Relaxed structures: C2/c Ta2O5(110) on I4/mmm BaO2(001)

2 cells of Ta2O5(110) on 5 of BaO2(001), with [001] along [110]; the film is strained by +1.3% and −3.3% in the plane and +1.4% along its normal. The learned potential PET-MAD placed the film on the substrate, for up to three pairs of terminations. DFT then relaxed up to 6 Å on each side of the interface, with the rest of the substrate held and the rest of the film rigid, and the same atoms of each slab alone.

The strained slab of C2/c Ta2O5(110) alone (80 O and 32 Ta atoms), relaxed in r2SCAN+rVV10:
112
Lattice="3.7904 3.7904 0 -11.3711 7.5807 0 0 0 30.72" pbc="T T F"
O -2.329 7.082 6.568
O -8.015 10.872 6.568
O 0.57 4.816 6.69
O -5.116 8.607 6.69
Ta -0.755 6.092 7.172
Ta -6.44 9.883 7.172
O -1.163 2.416 7.634
O -6.849 6.206 7.634
O -3.494 3.649 7.711
O -9.179 7.44 7.711
Ta 2.206 4.257 7.814
Ta -3.479 8.047 7.814
O -1.444 5.219 8.6
O -7.13 9.009 8.6
O 1.558 2.738 8.709
O -4.127 6.528 8.709
Ta -1.951 3.379 9.059
Ta -7.637 7.17 9.059
O -0.15 0.601 9.171
O -5.835 4.391 9.171
O 1.147 5.334 9.499
O -4.539 9.124 9.499
Ta 1.002 1.619 10.259
O -0.486 3.212 10.272
O -3.264 4.223 10.306
Ta -4.684 5.41 10.259
O -6.171 7.002 10.272
O -8.949 8.013 10.306
O 1.906 3.187 11.348
Ta 0.469 4.764 11.285
O -1.056 5.897 11.271
O -3.78 6.977 11.348
Ta -5.216 8.554 11.285
O -6.741 9.688 11.271
O 0.202 1.107 12.067
O -5.484 4.898 12.067
O -2.243 2.069 12.3
O -7.929 5.859 12.3
Ta -2.194 6.69 12.565
Ta -7.879 10.48 12.565
O -0.187 3.81 12.833
O -5.872 7.601 12.833
O -2.804 5.113 13.313
O -8.49 8.903 13.313
Ta -0.798 2.235 13.584
Ta -6.484 6.026 13.584
O -4.538 3.065 13.849
O -10.224 6.855 13.849
O 2.496 4.026 14.081
O -3.19 7.816 14.081
O 0.78 1.932 14.768
O -4.905 5.722 14.768
O -1.947 2.992 14.913
Ta -3.457 4.144 14.901
O -7.632 6.783 14.913
Ta -9.143 7.934 14.901
Ta 1.679 3.493 15.818
O 0.17 4.644 15.806
Ta -4.006 7.283 15.818
O -5.515 8.434 15.806
O -2.558 5.703 15.952
O -8.243 9.493 15.952
O -4.269 3.608 16.638
O -9.955 7.399 16.638
O -1.029 0.779 16.871
O -6.715 4.569 16.871
Ta -0.98 5.401 17.136
Ta -6.665 9.191 17.136
O 1.027 2.521 17.404
O -4.658 6.311 17.404
O -1.59 3.823 17.884
O -7.275 7.614 17.884
Ta 0.416 0.946 18.155
Ta -5.269 4.736 18.155
O 0.466 5.565 18.42
O -5.219 9.356 18.42
O -1.976 6.527 18.652
O -7.661 10.317 18.652
O -0.725 1.749 19.436
Ta -2.255 2.877 19.428
O -3.682 4.458 19.375
O -6.411 5.539 19.436
Ta -7.94 6.667 19.428
O -9.367 8.249 19.375
O 1.49 3.417 20.415
O -1.293 4.428 20.448
O -4.196 7.207 20.415
O -6.978 8.219 20.448
Ta -2.775 6.026 20.472
Ta -8.46 9.816 20.472
O -2.919 2.302 21.22
O -8.605 6.093 21.22
O -1.626 7.058 21.547
O -7.311 10.848 21.547
Ta 0.17 4.251 21.66
Ta -5.516 8.042 21.66
O -3.318 4.906 22.024
O -9.004 8.697 22.024
O -0.322 2.409 22.112
O -6.008 6.2 22.112
Ta -3.978 3.379 22.894
Ta -9.664 7.169 22.894
O 1.704 3.962 23.012
O -3.981 7.753 23.012
O -0.617 5.232 23.071
O -6.302 9.022 23.071
Ta -1.024 1.523 23.526
Ta -6.71 5.314 23.526
O -2.33 2.809 24.022
O -8.016 6.599 24.022
O 0.55 0.557 24.149
O -5.136 4.347 24.149
